Relaxed surfaces of Na4InO (F-43m)

Miller indices refer to the conventional cell with roughly a = 12.8 Å. A slab's termination, or an adsorbate's site, needn't be the most stable one. Unless it was free, the lattice is the bulk crystal's, which may come from another functional.

A (100) slab (16 In, 64 Na and 16 O atoms, net moment 3.1 μB), relaxed in r2SCAN with the first 34 atoms held:
96
Lattice="9.2733 0 0 0 18.5466 0 0 0 27.0127" pbc="T T F"
Na 0 4.637 11.697
In 3.141 4.637 11.747
In 6.133 4.637 11.747
Na 0 13.91 11.697
In 3.141 13.91 11.747
In 6.133 13.91 11.747
O 0 2.231 12.266
O 0 7.042 12.266
O 0 11.505 12.266
O 0 16.315 12.266
Na 4.637 1.852 12.658
Na 4.637 7.422 12.658
Na 4.637 11.125 12.658
Na 4.637 16.695 12.658
Na 0 0 13.046
Na 0 9.273 13.046
Na 1.606 3.031 13.967
Na 7.668 3.031 13.967
Na 1.606 6.242 13.967
Na 7.668 6.242 13.967
Na 1.606 12.304 13.967
Na 7.668 12.304 13.967
Na 1.606 15.516 13.967
Na 7.668 15.516 13.967
Na 4.637 4.637 14.889
Na 4.637 13.91 14.889
Na 2.785 0 15.276
Na 6.488 0 15.276
Na 2.785 9.273 15.276
Na 6.488 9.273 15.276
O 2.405 4.637 15.668
O 6.868 4.637 15.668
O 2.405 13.91 15.668
O 6.868 13.91 15.668
Na 2.697 1.584 7.786
Na 6.581 1.586 7.788
Na 2.692 7.69 7.79
Na 6.576 7.686 7.787
Na 2.691 10.861 7.789
Na 6.578 10.859 7.786
Na 2.699 16.959 7.786
Na 6.579 16.964 7.788
Na 9.271 9.271 8.642
Na 0.002 18.542 8.641
Na 1.915 4.637 8.66
Na 7.359 4.636 8.667
Na 1.915 13.911 8.668
Na 7.36 13.912 8.661
O 2.113 -0.002 9.21
O 7.166 0.002 9.213
O 2.107 9.276 9.213
O 7.161 9.272 9.21
In 4.638 3.139 9.578
In 4.634 6.132 9.574
In 4.637 12.413 9.576
In 4.64 15.405 9.575
Na 4.636 -0.001 9.749
Na 4.637 9.273 9.749
Na 1.675 1.717 10.802
Na 7.597 1.715 10.807
Na 1.676 7.558 10.805
Na 7.597 7.556 10.805
Na 1.677 10.989 10.808
Na 7.598 10.991 10.802
Na 1.676 16.83 10.806
Na 7.598 16.831 10.805
In 0.02 1.399 16.282
In 9.262 10.673 16.282
Na 0.175 4.618 16.495
In 0.013 7.837 16.482
Na 9.102 13.901 16.485
In 9.261 17.113 16.482
Na 6.488 6.323 16.941
Na 2.789 15.597 16.941
Na 6.519 2.936 16.961
Na 2.759 12.211 16.962
Na 3.106 6.334 17.242
Na 6.179 12.196 17.242
Na 6.169 15.61 17.241
Na 3.096 2.914 17.251
O 5.054 2.451 18.536
O 5.073 6.824 18.533
O 4.228 11.724 18.532
O 4.199 16.097 18.538
Na 4.615 9.225 18.575
Na 4.672 18.493 18.585
In 0.889 1.06 18.987
In 8.375 10.317 18.983
Na 4.851 4.64 19.215
In 1.039 8.208 19.15
Na 4.427 13.914 19.215
In 8.241 17.482 19.152
Na 6.927 7.451 19.646
Na 2.343 16.727 19.645
Na 6.831 1.81 19.728
Na 2.456 11.076 19.725

A (111) slab (8 In, 32 Na and 8 O atoms, net moment 5.1 μB), relaxed in r2SCAN with the first 24 atoms held:
48
Lattice="9.2733 0 0 -4.6367 8.0309 0 0 0 30.7425" pbc="T T F"
Na 4.637 0.823 13.347
In 1.496 0.864 13.318
In 7.777 0.864 13.318
Na 3.031 3.604 13.347
Na 6.242 3.604 13.347
In 4.637 6.303 13.318
O 4.637 2.677 14.982
Na 0 3.216 15.066
Na -1.852 6.423 15.066
Na 1.852 6.423 15.066
In 0 0 15.761
Na 2.97 1.715 16.354
Na 6.303 1.715 16.354
Na 4.637 4.601 16.354
Na 0 5.354 18.089
Na 0 1.854 18.296
Na -3.031 7.104 18.296
Na 3.031 7.104 18.296
O 2.405 1.389 18.625
O 6.868 1.389 18.625
O 4.637 5.253 18.625
Na 4.637 0.753 19.075
Na 2.97 3.639 19.075
Na 6.303 3.639 19.075
Na -1.784 4.324 9.045
Na 1.784 4.324 9.045
Na 0 7.414 9.045
O 0 5.354 9.634
Na 0 0 10.52
Na 3.012 1.739 10.808
Na 6.262 1.739 10.808
Na 4.637 4.553 10.808
O 4.637 0.242 11.064
O 2.528 3.894 11.064
O 6.745 3.894 11.064
Na 0 3.606 11.273
Na -1.514 6.228 11.273
Na 1.514 6.228 11.273
Na 1.96 1.132 20.786
Na 7.313 1.132 20.786
Na 4.637 5.767 20.786
In 0 3.601 21.21
In -1.518 6.23 21.21
In 1.518 6.23 21.21
Na 4.637 0.412 23.238
Na 2.675 3.81 23.238
Na 6.598 3.81 23.238
In 0 5.354 23.792

A (311) slab (12 In, 48 Na and 12 O atoms, net moment 2.2 μB), relaxed in r2SCAN with the first 24 atoms held:
72
Lattice="9.2733 0 0 -4.6367 15.3781 0 0 0 25.7761" pbc="T T F"
Na 1.667 1.507 11.364
Na 7.607 1.507 11.364
Na 0 14.948 11.565
Na 0 4.624 11.719
In 3.141 4.645 11.674
In 6.133 4.645 11.674
Na 4.637 7.553 12.037
O -2.405 14.705 12.081
O 2.405 14.705 12.081
O 0 7.043 12.229
Na 0 9.393 12.476
Na 4.637 14.373 12.785
In 4.637 2.39 12.95
Na -1.606 12.528 12.935
Na 1.606 12.528 12.935
Na 4.637 10.903 13.616
Na -1.667 6.881 13.897
Na 1.667 6.881 13.897
O 0 11.079 14.132
In 4.637 5.096 14.225
Na 3.031 0.054 14.304
Na 6.242 0.054 14.304
Na 1.852 3.354 14.412
Na 7.422 3.354 14.412
In -1.527 11.388 7.145
In 1.527 11.388 7.145
Na 4.637 12.828 7.317
Na 2.494 8.071 7.41
Na 6.78 8.071 7.41
Na 0 14.233 7.35
Na 0 6.358 7.715
O 2.187 6.12 8.384
O 7.087 6.12 8.384
Na 0 1.01 8.612
Na 4.637 5.882 8.759
In 0 9.445 8.902
O 4.637 14.279 8.888
Na 1.645 4.044 9.029
Na 7.628 4.044 9.029
Na 4.637 2.337 9.705
O 0 2.764 10.011
In 0 12.192 9.969
Na -2.821 13.948 10.02
Na 2.821 13.948 10.02
Na -2.863 10.463 10.054
Na 2.863 10.463 10.054
Na -1.554 7.057 10.439
Na 1.554 7.057 10.439
Na -1.638 9.955 15.271
Na 1.638 9.955 15.271
Na 0 0.323 15.738
Na 4.637 8.058 15.697
Na 0 12.822 15.749
In -3.181 12.752 15.951
In 3.181 12.752 15.951
O 0 15.366 16.011
O -2.135 7.763 16.087
O 2.135 7.763 16.087
Na 4.637 2.301 16.192
O 4.637 4.553 16.264
Na 0 7.272 16.555
Na 2.799 5.677 16.773
Na 6.474 5.677 16.773
Na -1.649 15.112 17.456
Na 1.649 15.112 17.456
In 4.637 10.981 17.915
Na -2.454 8.83 18.013
Na 2.454 8.83 18.013
Na 0 2.109 18.402
In 4.637 14.149 18.483
Na -2.247 12.241 19.342
Na 2.247 12.241 19.342

A (110) slab (12 In, 48 Na and 12 O atoms, net moment 1.9 μB), relaxed in r2SCAN with the first 30 atoms held:
72
Lattice="9.2733 0 0 0 13.1145 0 0 0 28.6205" pbc="T T F"
In 0 5.499 11.937
Na 3.031 9.836 12.047
Na 6.242 9.836 12.047
Na 1.667 0 12.108
Na 7.607 0 12.108
Na 4.637 1.969 12.293
O 0 1.578 12.672
O 4.637 8.135 12.847
Na 0 8.527 13.226
Na 2.97 6.557 13.411
Na 6.303 6.557 13.411
Na 1.606 3.279 13.472
Na 7.668 3.279 13.472
In 4.637 12.057 13.582
Na 0 1.008 15.078
In 3.141 1.058 15.078
In 6.133 1.058 15.078
Na 4.637 4.2 15.078
O 2.405 4.98 15.078
O 6.868 4.98 15.078
Na 0 5.549 15.078
Na 4.637 8.914 15.078
Na 1.852 11.145 15.078
Na 7.422 11.145 15.078
In 4.637 12.057 16.574
Na 1.606 3.279 16.683
Na 7.668 3.279 16.683
Na 2.97 6.557 16.744
Na 6.303 6.557 16.744
Na 0 8.527 16.929
Na 1.433 2.794 7.625
Na 7.841 2.794 7.625
Na 0 8.267 7.58
Na 3.119 7.028 7.799
Na 6.154 7.028 7.799
O 4.637 8.509 8.449
O 0 1.344 8.496
Na 4.637 2.264 8.635
In 0 5.378 8.719
Na 2.979 9.936 8.911
Na 6.294 9.936 8.911
Na 1.646 13.04 8.894
Na 7.628 13.04 8.894
Na 2.72 4.62 10.407
Na 6.553 4.62 10.407
In 1.472 7.567 10.399
In 7.801 7.567 10.399
O 2.317 11.55 10.397
O 6.956 11.55 10.397
Na 0 10.682 10.451
Na 4.637 12.155 10.469
Na 0 2.377 10.565
Na 4.637 7.634 10.618
O 4.637 8.083 17.192
O 0 1.664 17.368
Na 1.612 0.187 17.827
Na 7.661 0.187 17.827
Na 4.637 2.247 17.928
O 3.106 11.72 17.917
O 6.167 11.72 17.917
Na 3.007 9.528 17.951
Na 6.267 9.528 17.951
In 0 5.633 18.367
Na 0 2.646 19.376
Na 4.637 7.42 19.394
Na 4.637 11.949 19.55
In 1.463 7.764 20.082
In 7.81 7.764 20.082
Na 2.758 4.611 20.298
Na 6.516 4.611 20.298
In 0 5.29 21.491
Na 0 8.106 22.873
